Relaxed structures from a DFT study of interstitial N at the coincidence interface of RuAl(110) with N-terminated TiN(111)

They can include metastable forms and reference structures, such as a clean host or a free molecule. Learned potentials proposed many of the starting structures, and made any amorphous part.

A periodic cell (Al78N85Ru78Ti63), relaxed in r2SCAN with the first 68 atoms held:
304
Lattice="-2.9827 8.4365 0 -17.8964 -4.2182 0 0.0428 -0.6317 20.9972" pbc="T T T"
Ti -6.276 -0.769 17.341
Ti -1.321 0.802 17.264
Ti -15.205 1.019 17.34
Ti -4.257 1.421 17.283
Ti -18.213 1.636 17.342
Ti -11.225 5.445 17.327
Ti -3.301 6.458 17.33
Ti -16.229 -4.036 17.393
Ti -11.24 -2.417 17.398
Ti -17.233 -1.185 17.447
Ti -9.238 -0.168 17.371
Ti -12.188 0.432 17.402
Ti -7.21 2.055 17.411
Ti -16.2 3.789 17.416
Ti -5.223 4.242 17.444
Ti -8.235 4.855 17.353
Ti -6.272 7.06 17.384
Ti -14.247 -1.791 17.511
Ti -10.185 2.658 17.452
Ti -13.209 3.204 17.458
Ti -2.273 3.633 17.485
N -17.883 -4.485 18.329
N -19.894 1.172 18.316
N -3.921 3.05 18.325
N -17.866 3.3 18.32
N -6.909 3.782 18.322
N -18.877 -1.853 18.401
N -2.942 0.342 18.428
N -14.887 2.618 18.404
N -9.933 4.431 18.433
N -4.916 5.973 18.383
N -15.898 -2.361 18.492
N -10.828 -0.698 18.526
N -16.986 0.495 18.493
N -5.899 0.877 18.505
N -8.864 1.602 18.53
N -11.845 2.06 18.506
N -12.892 4.904 18.521
N -12.853 -2.908 18.565
N -7.933 -1.406 18.616
N -13.88 -0.031 18.613
N -7.905 6.545 18.618
Ru -12.301 -0.96 19.931
Ru -15.267 -0.964 19.99
Ru -9.402 -0.799 20.03
Ru -6.415 -0.804 19.986
Al -1.974 1.276 20.005
Ru -18.279 -0.886 20.083
Ru -3.489 -0.833 20.1
Al -13.861 1.266 20.127
Ru -9.4 3.31 20.069
Ru -12.399 3.364 20.076
Al -10.833 5.459 20.068
Al -16.813 -3.007 20.161
Al -10.811 -3.02 20.215
Al -19.839 1.221 20.199
Al -16.813 1.253 20.227
Al -10.934 1.277 20.153
Al -7.927 1.266 20.227
Al -4.974 1.277 20.187
Ru -18.278 3.332 20.22
Ru -3.528 3.348 20.229
Ru -15.349 3.351 20.187
Ru -6.46 3.392 20.171
Al -7.901 5.463 20.235
Al -4.966 5.511 20.235
Ru -3.383 7.598 20.181
Al -13.825 -3.034 20.267
Ru -9.457 6.098 1.149
Ru -18.411 -2.357 1.165
Ru -15.413 -2.359 1.212
Ru -12.383 -2.333 1.221
Al -16.874 -0.253 1.242
Al -13.91 -0.256 1.242
Ru -15.364 1.835 1.18
Ru -12.411 1.836 1.155
Ru -9.447 1.836 1.206
Ru -18.37 1.864 1.206
Ru -6.456 1.866 1.217
Ru -3.454 1.894 1.179
Al -13.863 3.974 1.24
Al -10.916 3.967 1.201
Ru -12.381 6.116 1.176
Ru -6.475 6.095 1.244
Ru -3.477 6.081 1.21
Al -10.929 -0.242 1.26
Al -7.908 -0.237 1.272
Al -4.962 -0.229 1.269
Al -2.025 -0.239 1.256
Al -19.901 3.969 1.303
Al -16.865 3.972 1.312
Al -7.973 3.973 1.272
Al -4.986 3.986 1.345
Al -1.932 3.984 1.264
Al -16.916 -2.357 3.32
Al -13.911 -2.354 3.317
Al -10.893 -2.352 3.316
Ru -18.376 -0.245 3.35
Ru -15.406 -0.244 3.335
Ru -12.416 -0.242 3.335
Ru -9.416 -0.243 3.349
Ru -6.438 -0.24 3.346
Al -19.869 1.868 3.338
Al -16.876 1.868 3.33
Al -13.899 1.862 3.323
Al -10.936 1.859 3.331
Al -7.929 1.864 3.338
Al -4.939 1.872 3.336
Al -1.984 1.868 3.327
Ru -15.376 3.974 3.335
Ru -12.398 3.969 3.305
Ru -9.44 3.968 3.322
Al -10.901 6.082 3.303
Al -7.96 6.081 3.323
Al -4.958 6.081 3.342
Ru -3.471 -0.237 3.353
Ru -18.383 3.974 3.36
Ru -6.46 3.971 3.374
Ru -3.451 3.972 3.368
Ru -3.487 8.196 3.353
Ru -18.398 -2.354 5.447
Ru -15.403 -2.356 5.418
Ru -12.412 -2.35 5.4
Ru -9.398 -2.351 5.401
Al -13.913 -0.238 5.447
Al -10.92 -0.215 5.428
Ru -12.43 1.885 5.449
Ru -9.408 1.873 5.419
Al -16.867 3.978 5.447
Al -13.891 3.988 5.424
Al -10.923 3.973 5.438
Ru -9.423 6.088 5.431
Ru -6.451 6.085 5.438
Al -16.892 -0.243 5.472
Al -7.906 -0.233 5.461
Al -4.956 -0.239 5.468
Al -1.996 -0.243 5.461
Ru -18.376 1.86 5.455
Ru -15.397 1.878 5.462
Ru -6.424 1.871 5.463
Ru -3.47 1.871 5.478
Al -19.877 3.973 5.452
Al -7.943 3.977 5.457
Al -4.942 3.979 5.471
Al -1.976 3.975 5.479
Ru -3.464 6.082 5.454
Al -10.886 -2.211 7.348
Al -10.89 1.855 7.448
Al -16.907 -2.365 7.482
Al -13.892 -2.349 7.463
Al -7.892 1.875 7.516
Al -10.892 6.092 7.494
Al -7.968 6.071 7.518
Al -4.947 6.076 7.535
Ru -15.401 -0.252 7.593
Ru -6.408 -0.254 7.637
Ru -3.491 -0.28 7.612
Ru -0.508 -0.275 7.565
Ru -18.41 -0.23 7.622
Ru -12.414 -0.244 7.581
Ru -9.388 -0.245 7.554
Al -13.941 1.836 7.568
Al -19.862 1.868 7.55
Al -16.902 1.854 7.56
Al -4.952 1.872 7.588
Al -2.008 1.856 7.557
Ru -18.35 3.962 7.557
Ru -15.372 3.961 7.604
Ru -12.42 3.972 7.601
Ru -9.434 3.972 7.571
Ru -6.431 4.004 7.586
Ru -3.462 3.997 7.642
N -13.886 4.971 8.761
Al -19.9 4.003 9.519
Ru -12.484 -2.465 9.633
Ru -18.373 -2.388 9.615
Ru -15.438 -2.367 9.571
Al -16.916 -0.301 9.575
Al -13.888 -0.267 9.613
Al -10.867 -0.326 9.574
Al -7.916 -0.254 9.556
Al -2.04 -0.219 9.58
Ru -12.264 1.807 9.564
Ru -9.361 1.797 9.619
Al -16.962 3.938 9.627
Al -10.826 3.875 9.629
Al -7.908 3.931 9.56
Al -4.9 3.924 9.639
Ru -9.324 -2.406 9.698
Al -5 -0.26 9.725
Ru -15.487 1.843 9.729
Ru -3.437 1.832 9.721
Ru -6.426 1.894 9.719
Al -1.972 3.916 9.678
Ru -18.483 1.923 9.806
Ru -9.433 6.006 9.811
Ru -6.438 5.999 9.765
Ru -3.54 6.153 9.861
Al -13.734 3.658 10.072
N -7.953 -1.352 11.153
N -0.01 -0.312 11.221
N -1.971 5.235 11.186
N -7.916 6.608 11.175
N -2.953 0.298 11.272
N -16.757 0.494 11.3
N -3.998 3.142 11.289
N -17.849 3.335 11.314
N -6.978 3.602 11.264
N -9.947 4.33 11.311
N -5.014 5.904 11.267
N -18.856 -1.625 11.385
N -10.913 -0.755 11.44
N -5.917 0.77 11.361
N -14.867 2.821 11.436
N -12.896 4.845 11.385
N -12.88 -2.962 11.481
N -15.878 -2.307 11.475
N -13.854 -0.164 11.498
N -8.933 1.425 11.477
N -11.941 2.173 11.493
Ti -10.621 0.973 12.346
Ti -2.636 2 12.339
Ti -5.656 2.543 12.343
Ti -19.501 2.78 12.292
Ti -14.55 -3.413 12.406
Ti -17.544 -2.8 12.385
Ti -9.575 -1.856 12.415
Ti -7.611 0.349 12.444
Ti -13.561 1.555 12.377
Ti -16.514 2.169 12.371
Ti -8.625 3.149 12.381
Ti -3.653 4.77 12.395
Ti -6.601 5.37 12.425
Ti -4.607 7.624 12.396
Ti -12.546 -1.253 12.452
Ti -15.536 -0.649 12.46
Ti -4.621 -0.241 12.465
Ti -18.54 -0.03 12.451
Ti -9.561 5.967 12.462
Ti -11.576 3.782 12.553
Ti -14.544 4.417 12.588
N -1.317 0.845 13.638
N -18.198 1.661 13.633
N -2.298 3.659 13.647
N -5.28 4.228 13.635
N -3.291 6.455 13.606
N -6.277 7.035 13.639
N -16.227 -4.013 13.668
N -14.215 -1.805 13.75
N -17.202 -1.175 13.692
N -6.28 -0.797 13.682
N -9.248 -0.191 13.716
N -12.227 0.428 13.747
N -15.208 1.044 13.711
N -4.288 1.44 13.654
N -7.262 2.019 13.679
N -10.235 2.623 13.722
N -16.208 3.837 13.744
N -8.25 4.834 13.652
N -11.229 5.469 13.701
N -11.222 -2.372 13.756
N -13.215 3.229 13.771
Ti -17.869 -4.543 14.818
Ti -2.97 0.262 14.839
Ti -15.888 -2.306 14.936
Ti -18.883 -1.71 14.868
Ti -7.902 -1.326 14.911
Ti -10.87 -0.722 14.928
Ti -13.882 -0.133 14.946
Ti -16.873 0.493 14.902
Ti -5.948 0.877 14.887
Ti -19.866 1.119 14.859
Ti -8.916 1.497 14.926
Ti -14.864 2.699 14.946
Ti -3.945 3.109 14.858
Ti -17.859 3.296 14.866
Ti -6.929 3.708 14.867
Ti -9.892 4.329 14.915
Ti -4.981 5.929 14.866
Ti -7.938 6.532 14.888
Ti -12.899 -2.9 14.987
Ti -11.902 2.099 14.955
Ti -12.875 4.944 14.965
N -1.644 -0.852 16.046
N -14.539 -3.433 16.13
N -17.54 -2.85 16.062
N -4.616 -0.258 16.104
N -18.541 -0.059 16.101
N -7.591 0.37 16.146
N -2.633 1.979 16.052
N -16.546 2.164 16.11
N -5.606 2.58 16.081
N -19.532 2.794 16.052
N -8.58 3.183 16.117
N -11.556 3.765 16.147
N -3.622 4.778 16.056
N -6.593 5.395 16.079
N -9.563 6.003 16.114
N -9.568 -1.825 16.157
N -12.558 -1.248 16.195
N -15.551 -0.676 16.17
N -10.563 0.977 16.163
N -13.548 1.544 16.155
N -14.532 4.365 16.163

A slab (Al78N85Ru78Ti63), relaxed in r2SCAN with the first 68 atoms held:
304
Lattice="-2.9827 8.4365 0 -17.8964 -4.2182 0 0 0 32.23" pbc="T T F"
Ti -1.321 0.802 12.336
Ti -6.276 -0.769 12.412
Ti -9.238 -0.168 12.442
Ti -15.205 1.019 12.412
Ti -4.257 1.421 12.355
Ti -18.213 1.636 12.414
Ti -8.235 4.855 12.425
Ti -11.225 5.445 12.398
Ti -3.301 6.458 12.401
Ti -11.24 -2.417 12.469
Ti -17.233 -1.185 12.519
Ti -12.188 0.432 12.473
Ti -7.21 2.055 12.483
Ti -10.185 2.658 12.524
Ti -13.209 3.204 12.53
Ti -16.2 3.789 12.487
Ti -5.223 4.242 12.515
Ti -19.212 4.401 12.464
Ti -6.272 7.06 12.455
Ti -14.247 -1.791 12.582
Ti -2.273 3.633 12.556
N -3.921 3.05 13.396
N -17.866 3.3 13.392
N -6.909 3.782 13.394
N -1.998 5.39 13.387
N -2.969 8.17 13.4
N -2.942 0.342 13.499
N -0.981 2.365 13.473
N -14.887 2.618 13.476
N -9.933 4.431 13.505
N -4.916 5.973 13.455
N -12.853 -2.908 13.636
N -15.898 -2.361 13.563
N -10.828 -0.698 13.597
N -16.986 0.495 13.564
N -5.899 0.877 13.577
N -8.864 1.602 13.601
N -11.845 2.06 13.577
N -12.892 4.904 13.593
N -7.933 -1.406 13.687
N -13.88 -0.031 13.684
N -7.905 6.545 13.69
Ru -12.301 -0.96 15.003
Ru -15.267 -0.964 15.062
Ru -9.402 -0.799 15.101
Ru -6.415 -0.804 15.058
Al -1.974 1.276 15.077
Ru -9.4 3.31 15.141
Ru -12.399 3.364 15.148
Al -10.833 5.459 15.139
Al -16.813 -3.007 15.232
Ru -18.279 -0.886 15.155
Al -13.861 1.266 15.199
Al -10.934 1.277 15.225
Ru -6.46 3.392 15.242
Ru -6.472 7.604 15.171
Al -13.825 -3.034 15.338
Al -16.813 1.253 15.299
Al -7.927 1.266 15.298
Al -4.974 1.277 15.258
Ru -18.278 3.332 15.291
Ru -3.528 3.348 15.3
Ru -15.349 3.351 15.258
Al -13.794 5.417 15.286
Al -1.943 5.439 15.27
Al -7.901 5.463 15.307
Al -4.966 5.511 15.307
Ru -3.383 7.598 15.253
N -15.862 -2.291 6.54
N -7.932 -1.292 6.541
N -2.956 0.321 6.5
N -16.857 0.518 6.537
N -5.947 0.921 6.52
N -8.925 1.518 6.549
N -0.954 2.533 6.512
N -3.948 3.134 6.51
N -17.85 3.335 6.534
N -6.937 3.728 6.522
N -9.92 4.326 6.541
N -1.95 5.341 6.513
N -4.942 5.941 6.506
N -7.933 6.54 6.517
N -2.943 8.158 6.505
N -12.888 -2.898 6.559
N -10.907 -0.689 6.559
N -13.879 -0.087 6.559
N -11.898 2.117 6.563
N -14.872 2.725 6.558
N -12.898 4.931 6.558
Ti -2.617 2.022 7.247
Ti -4.607 7.643 7.237
Ti -14.542 -3.407 7.305
Ti -17.524 -2.799 7.264
Ti -9.581 -1.805 7.302
Ti -12.555 -1.201 7.317
Ti -15.535 -0.594 7.299
Ti -4.616 -0.192 7.251
Ti -18.522 0.012 7.269
Ti -7.596 0.407 7.293
Ti -10.57 1.007 7.322
Ti -13.548 1.609 7.317
Ti -16.531 2.217 7.289
Ti -5.604 2.622 7.268
Ti -19.515 2.822 7.255
Ti -8.588 3.219 7.293
Ti -11.57 3.818 7.309
Ti -14.55 4.423 7.316
Ti -3.614 4.832 7.263
Ti -6.6 5.428 7.264
Ti -9.584 6.028 7.278
N -17.191 -1.181 8.83
N -6.275 -0.77 8.814
N -9.256 -0.168 8.844
N -1.297 0.831 8.791
N -4.285 1.433 8.797
N -18.181 1.627 8.824
N -7.264 2.037 8.829
N -2.278 3.647 8.799
N -16.194 3.843 8.845
N -5.275 4.248 8.796
N -19.182 4.446 8.815
N -8.261 4.843 8.814
N -11.241 5.444 8.837
N -3.276 6.45 8.797
N -6.273 7.054 8.795
N -11.236 -2.387 8.858
N -14.208 -1.79 8.858
N -12.23 0.42 8.86
N -15.201 1.017 8.852
N -10.243 2.634 8.852
N -13.215 3.235 8.858
Ti -2.967 0.286 9.872
Ti -16.839 0.49 9.937
Ti -5.959 0.9 9.931
Ti -0.97 2.51 9.912
Ti -3.957 3.105 9.932
Ti -17.835 3.295 9.937
Ti -9.91 4.327 9.944
Ti -1.953 5.313 9.923
Ti -4.971 5.923 9.925
Ti -7.962 6.53 9.937
Ti -2.923 8.119 9.873
Ti -12.879 -2.907 9.996
Ti -15.857 -2.312 9.978
Ti -7.938 -1.311 9.962
Ti -10.868 -0.714 9.985
Ti -13.838 -0.125 9.979
Ti -8.911 1.514 9.995
Ti -11.892 2.108 9.993
Ti -14.867 2.703 9.969
Ti -6.926 3.719 9.95
Ti -12.897 4.932 9.969
N -17.523 -2.856 11.131
N -2.616 1.968 11.119
N -19.529 2.788 11.119
N -3.614 4.775 11.132
N -6.596 5.405 11.148
N -4.628 7.589 11.108
N -9.574 -1.838 11.206
N -12.56 -1.253 11.249
N -15.541 -0.675 11.23
N -4.615 -0.252 11.157
N -18.524 -0.066 11.171
N -7.584 0.371 11.21
N -10.566 0.978 11.226
N -13.549 1.544 11.21
N -16.536 2.159 11.172
N -5.601 2.583 11.156
N -8.591 3.196 11.188
N -11.568 3.767 11.205
N -14.53 4.357 11.218
N -17.51 4.993 11.195
N -9.571 6.003 11.164
Ru -12.371 1.203 17.226
Ru -0.472 1.228 17.235
Ru -9.419 5.468 17.226
Ru -15.368 -2.991 17.287
Al -16.833 -0.887 17.316
Al -13.867 -0.891 17.309
Al -10.889 -0.875 17.326
Al -7.873 -0.867 17.343
Al -4.924 -0.861 17.341
Ru -18.329 1.23 17.277
Ru -15.321 1.201 17.251
Ru -9.406 1.205 17.277
Ru -6.417 1.234 17.291
Ru -3.414 1.259 17.252
Al -13.823 3.343 17.314
Al -10.877 3.337 17.272
Al -7.935 3.341 17.343
Al -1.893 3.35 17.336
Ru -15.324 5.471 17.3
Ru -12.341 5.485 17.253
Ru -6.436 5.462 17.317
Ru -3.435 5.45 17.285
Al -4.967 7.564 17.329
Al -19.858 3.339 17.376
Al -16.821 3.341 17.385
Al -4.943 3.353 17.418
Al -16.87 -2.985 19.396
Al -13.867 -2.988 19.413
Ru -18.338 -0.875 19.422
Ru -15.355 -0.878 19.407
Ru -12.373 -0.877 19.41
Ru -9.391 -0.876 19.423
Ru -6.407 -0.869 19.424
Al -16.836 1.235 19.393
Al -13.85 1.233 19.388
Al -10.892 1.231 19.398
Al -7.912 1.234 19.414
Al -4.903 1.243 19.407
Al -1.933 1.237 19.399
Ru -18.342 3.348 19.436
Ru -15.336 3.344 19.417
Ru -12.359 3.34 19.385
Ru -9.408 3.341 19.401
Ru -6.428 3.338 19.447
Ru -3.411 3.343 19.444
Al -13.838 5.45 19.409
Al -10.875 5.455 19.402
Al -7.93 5.453 19.4
Al -4.922 5.451 19.416
Al -1.934 5.458 19.413
Ru -6.413 7.569 19.431
Ru -3.443 7.568 19.43
Ru -15.365 -2.984 21.527
Al -16.85 -0.873 21.532
Al -13.863 -0.881 21.515
Al -10.881 -0.876 21.521
Al -7.902 -0.872 21.526
Al -4.919 -0.865 21.534
Ru -18.33 1.236 21.521
Ru -15.34 1.236 21.51
Ru -12.374 1.231 21.526
Ru -9.4 1.231 21.526
Ru -6.412 1.237 21.529
Ru -3.422 1.245 21.538
Ru -0.444 1.241 21.539
Al -19.839 3.34 21.53
Al -16.841 3.347 21.519
Al -13.848 3.345 21.512
Al -10.887 3.343 21.516
Al -7.924 3.342 21.525
Al -4.915 3.346 21.537
Ru -15.347 5.454 21.52
Ru -12.366 5.453 21.527
Ru -9.393 5.456 21.536
Ru -6.429 5.454 21.52
Ru -3.433 5.452 21.529
Al -4.918 7.568 21.542
Al -1.927 3.348 21.556
Al -16.849 -2.972 23.64
Al -13.862 -2.991 23.615
Ru -15.343 -0.879 23.61
Ru -12.371 -0.877 23.612
Ru -9.393 -0.876 23.621
Ru -6.416 -0.873 23.622
Al -16.804 1.23 23.591
Al -13.866 1.236 23.641
Al -10.887 1.233 23.636
Al -7.909 1.232 23.627
Al -4.918 1.239 23.627
Ru -18.331 3.321 23.635
Ru -15.347 3.349 23.611
Ru -12.372 3.344 23.615
Ru -9.398 3.341 23.62
Ru -6.423 3.337 23.615
Al -13.861 5.452 23.624
Al -10.883 5.451 23.64
Al -7.902 5.452 23.65
Al -4.962 5.451 23.596
Al -1.932 5.453 23.598
Ru -6.417 7.568 23.626
Ru -18.338 -0.851 23.67
Al -1.93 1.231 23.652
Ru -3.431 3.366 23.669
Ru -3.423 7.538 23.651
Ru -15.311 -2.954 25.724
Al -16.813 -0.894 25.705
Al -10.882 -0.87 25.707
Al -7.907 -0.89 25.712
Al -4.936 -0.924 25.716
Al -13.852 -0.841 25.704
Ru -15.393 1.241 25.729
Ru -12.372 1.24 25.729
Ru -9.387 1.231 25.726
Ru -6.415 1.211 25.719
Ru -3.474 1.184 25.736
Ru -0.43 1.222 25.747
Al -13.877 3.336 25.708
Al -10.889 3.336 25.708
Al -7.893 3.344 25.713
Al -4.954 3.318 25.701
Al -16.835 3.359 25.717
Al -19.797 3.453 25.674
Ru -12.384 5.446 25.725
Ru -9.401 5.431 25.735
Ru -6.372 5.443 25.735
Ru -15.357 5.462 25.713
Al -4.922 7.571 25.736
Ru -18.39 1.239 25.786
Al -1.958 3.19 25.761
Ru -3.376 5.463 25.782
N -1.937 4.91 26.802

A slab (Al78N85Ru78Ti63), relaxed in r2SCAN with the first 68 atoms held:
304
Lattice="-2.9827 8.4365 0 -17.8964 -4.2182 0 0 0 32.23" pbc="T T F"
Ti -1.321 0.802 12.336
Ti -6.276 -0.769 12.412
Ti -9.238 -0.168 12.442
Ti -15.205 1.019 12.412
Ti -4.257 1.421 12.355
Ti -18.213 1.636 12.414
Ti -8.235 4.855 12.425
Ti -11.225 5.445 12.398
Ti -3.301 6.458 12.401
Ti -11.24 -2.417 12.469
Ti -17.233 -1.185 12.519
Ti -12.188 0.432 12.473
Ti -7.21 2.055 12.483
Ti -10.185 2.658 12.524
Ti -13.209 3.204 12.53
Ti -16.2 3.789 12.487
Ti -5.223 4.242 12.515
Ti -19.212 4.401 12.464
Ti -6.272 7.06 12.455
Ti -14.247 -1.791 12.582
Ti -2.273 3.633 12.556
N -3.921 3.05 13.396
N -17.866 3.3 13.392
N -6.909 3.782 13.394
N -1.998 5.39 13.387
N -2.969 8.17 13.4
N -2.942 0.342 13.499
N -0.981 2.365 13.473
N -14.887 2.618 13.476
N -9.933 4.431 13.505
N -4.916 5.973 13.455
N -12.853 -2.908 13.636
N -15.898 -2.361 13.563
N -10.828 -0.698 13.597
N -16.986 0.495 13.564
N -5.899 0.877 13.577
N -8.864 1.602 13.601
N -11.845 2.06 13.577
N -12.892 4.904 13.593
N -7.933 -1.406 13.687
N -13.88 -0.031 13.684
N -7.905 6.545 13.69
Ru -12.301 -0.96 15.003
Ru -15.267 -0.964 15.062
Ru -9.402 -0.799 15.101
Ru -6.415 -0.804 15.058
Al -1.974 1.276 15.077
Ru -9.4 3.31 15.141
Ru -12.399 3.364 15.148
Al -10.833 5.459 15.139
Al -16.813 -3.007 15.232
Ru -18.279 -0.886 15.155
Al -13.861 1.266 15.199
Al -10.934 1.277 15.225
Ru -6.46 3.392 15.242
Ru -6.472 7.604 15.171
Al -13.825 -3.034 15.338
Al -16.813 1.253 15.299
Al -7.927 1.266 15.298
Al -4.974 1.277 15.258
Ru -18.278 3.332 15.291
Ru -3.528 3.348 15.3
Ru -15.349 3.351 15.258
Al -13.794 5.417 15.286
Al -1.943 5.439 15.27
Al -7.901 5.463 15.307
Al -4.966 5.511 15.307
Ru -3.383 7.598 15.253
N -15.862 -2.291 6.54
N -7.932 -1.292 6.541
N -2.956 0.321 6.5
N -16.857 0.519 6.537
N -5.947 0.921 6.52
N -8.925 1.519 6.549
N -0.954 2.533 6.512
N -3.948 3.134 6.51
N -17.85 3.335 6.534
N -6.937 3.729 6.522
N -9.92 4.326 6.541
N -1.95 5.342 6.513
N -4.942 5.941 6.506
N -7.933 6.54 6.517
N -2.943 8.158 6.505
N -12.888 -2.898 6.559
N -10.907 -0.689 6.56
N -13.879 -0.087 6.559
N -11.898 2.117 6.563
N -14.872 2.725 6.558
N -12.898 4.931 6.558
Ti -2.617 2.022 7.247
Ti -4.607 7.644 7.237
Ti -14.542 -3.407 7.305
Ti -17.524 -2.799 7.264
Ti -9.581 -1.805 7.302
Ti -12.555 -1.201 7.317
Ti -15.535 -0.594 7.299
Ti -4.616 -0.191 7.251
Ti -18.522 0.012 7.269
Ti -7.596 0.407 7.293
Ti -10.57 1.007 7.322
Ti -13.548 1.609 7.317
Ti -16.531 2.217 7.289
Ti -5.604 2.622 7.268
Ti -19.515 2.823 7.255
Ti -8.588 3.219 7.293
Ti -11.57 3.818 7.309
Ti -14.55 4.423 7.316
Ti -3.614 4.832 7.263
Ti -6.6 5.428 7.264
Ti -9.584 6.028 7.278
N -17.191 -1.181 8.83
N -6.275 -0.77 8.814
N -9.256 -0.168 8.844
N -1.297 0.831 8.792
N -4.285 1.434 8.797
N -18.181 1.627 8.824
N -7.264 2.037 8.829
N -2.278 3.647 8.799
N -16.194 3.843 8.845
N -5.275 4.248 8.796
N -19.182 4.446 8.815
N -8.261 4.843 8.814
N -11.241 5.444 8.837
N -3.276 6.45 8.797
N -6.273 7.054 8.795
N -11.236 -2.387 8.858
N -14.208 -1.79 8.858
N -12.23 0.42 8.86
N -15.201 1.017 8.852
N -10.243 2.635 8.852
N -13.215 3.235 8.858
Ti -2.967 0.286 9.872
Ti -16.839 0.49 9.937
Ti -5.959 0.901 9.931
Ti -0.97 2.51 9.912
Ti -3.957 3.105 9.932
Ti -17.835 3.295 9.937
Ti -9.91 4.327 9.944
Ti -1.953 5.313 9.922
Ti -4.971 5.923 9.925
Ti -7.962 6.531 9.937
Ti -2.923 8.12 9.873
Ti -12.879 -2.907 9.996
Ti -15.857 -2.312 9.978
Ti -7.938 -1.311 9.962
Ti -10.869 -0.714 9.985
Ti -13.839 -0.125 9.979
Ti -8.911 1.514 9.996
Ti -11.892 2.108 9.993
Ti -14.867 2.703 9.969
Ti -6.926 3.719 9.95
Ti -12.897 4.932 9.969
N -17.523 -2.855 11.131
N -2.616 1.968 11.119
N -19.529 2.788 11.119
N -3.614 4.775 11.132
N -6.596 5.405 11.148
N -4.628 7.589 11.108
N -9.574 -1.838 11.206
N -12.56 -1.253 11.249
N -15.541 -0.674 11.23
N -4.615 -0.252 11.157
N -18.524 -0.066 11.171
N -7.584 0.371 11.21
N -10.566 0.978 11.226
N -13.549 1.544 11.21
N -16.536 2.159 11.172
N -5.601 2.583 11.156
N -8.591 3.196 11.189
N -11.568 3.767 11.205
N -14.53 4.357 11.218
N -17.51 4.993 11.196
N -9.571 6.003 11.164
Ru -15.321 1.197 17.248
Ru -12.37 1.201 17.224
Ru -0.473 1.225 17.237
Ru -9.417 5.468 17.226
Ru -15.369 -2.995 17.285
Al -16.835 -0.891 17.313
Al -13.865 -0.894 17.304
Al -10.888 -0.877 17.323
Al -7.87 -0.867 17.343
Al -4.923 -0.862 17.343
Ru -18.331 1.225 17.278
Ru -9.405 1.205 17.276
Ru -6.415 1.235 17.293
Ru -3.415 1.258 17.253
Al -13.823 3.34 17.309
Al -10.875 3.336 17.27
Al -7.932 3.34 17.345
Al -1.898 3.347 17.341
Ru -3.436 5.447 17.288
Ru -15.323 5.468 17.297
Ru -12.34 5.483 17.251
Ru -6.434 5.46 17.32
Al -4.967 7.562 17.332
Al -19.86 3.334 17.376
Al -16.822 3.336 17.383
Al -4.941 3.352 17.423
Al -16.869 -2.993 19.391
Al -13.862 -2.995 19.405
Ru -18.338 -0.88 19.422
Ru -15.353 -0.886 19.398
Ru -12.372 -0.882 19.403
Ru -9.391 -0.877 19.418
Ru -6.406 -0.871 19.425
Al -16.836 1.229 19.393
Al -13.852 1.227 19.385
Al -10.892 1.229 19.39
Al -7.909 1.233 19.414
Al -4.901 1.24 19.416
Al -1.94 1.232 19.401
Ru -18.342 3.34 19.435
Ru -15.335 3.337 19.41
Ru -12.36 3.338 19.377
Ru -9.408 3.339 19.398
Al -13.84 5.447 19.405
Al -4.919 5.447 19.429
Al -10.877 5.453 19.398
Al -7.925 5.451 19.406
Al -1.941 5.451 19.421
Ru -6.414 7.567 19.435
Ru -3.444 7.558 19.434
Ru -6.425 3.336 19.453
Ru -3.415 3.339 19.457
Ru -15.355 -2.998 21.518
Al -16.831 -0.884 21.515
Al -13.858 -0.888 21.505
Al -10.888 -0.883 21.512
Al -7.906 -0.872 21.521
Al -4.921 -0.866 21.537
Ru -18.33 1.222 21.525
Ru -15.341 1.225 21.509
Ru -12.373 1.226 21.512
Ru -9.407 1.23 21.518
Ru -6.415 1.238 21.534
Ru -0.441 1.232 21.528
Al -19.835 3.327 21.528
Al -16.834 3.331 21.509
Al -13.845 3.337 21.5
Al -10.894 3.342 21.503
Al -7.93 3.342 21.522
Ru -15.349 5.443 21.517
Ru -6.422 5.447 21.534
Ru -12.37 5.451 21.521
Ru -9.4 5.457 21.527
Al -4.922 7.557 21.543
Ru -3.421 1.254 21.566
Al -4.918 3.34 21.562
Al -1.929 3.342 21.564
Ru -3.431 5.428 21.567
Al -16.829 -3 23.621
Al -13.854 -2.995 23.62
Ru -18.302 -0.888 23.622
Ru -15.331 -0.887 23.602
Ru -12.375 -0.885 23.612
Ru -9.405 -0.877 23.609
Ru -6.429 -0.87 23.624
Al -19.794 1.225 23.645
Al -16.82 1.222 23.607
Al -13.852 1.226 23.616
Al -10.896 1.229 23.621
Al -7.927 1.236 23.615
Ru -18.318 3.33 23.613
Ru -15.339 3.334 23.599
Ru -12.373 3.34 23.61
Ru -9.42 3.343 23.608
Ru -6.447 3.347 23.624
Al -13.863 5.446 23.616
Al -10.893 5.453 23.633
Al -7.923 5.46 23.63
Al -4.955 5.456 23.649
Ru -3.416 7.544 23.637
Ru -6.418 7.572 23.639
Al -4.953 1.235 23.651
Al -1.898 1.223 23.651
Ru -3.426 3.34 23.734
Ru -18.255 -3.034 25.737
Ru -15.346 -3.02 25.718
Al -16.766 -0.896 25.7
Al -13.862 -0.891 25.708
Al -10.889 -0.874 25.705
Al -7.954 -0.912 25.709
Al -4.941 -0.81 25.708
Ru -15.336 1.237 25.712
Ru -12.375 1.229 25.719
Ru -9.413 1.224 25.719
Ru -6.516 1.203 25.731
Ru -18.228 1.258 25.724
Ru -3.409 1.287 25.713
Al -19.804 3.267 25.701
Al -13.861 3.335 25.699
Al -10.89 3.35 25.711
Al -16.794 3.372 25.698
Al -7.981 3.356 25.704
Ru -12.397 5.439 25.723
Ru -3.44 5.392 25.709
Ru -15.338 5.457 25.716
Ru -9.404 5.477 25.729
Ru -6.491 5.491 25.738
Al -4.917 7.556 25.7
Al -5.26 3.339 25.811
Al -1.59 3.341 25.81
N -3.425 3.339 25.98
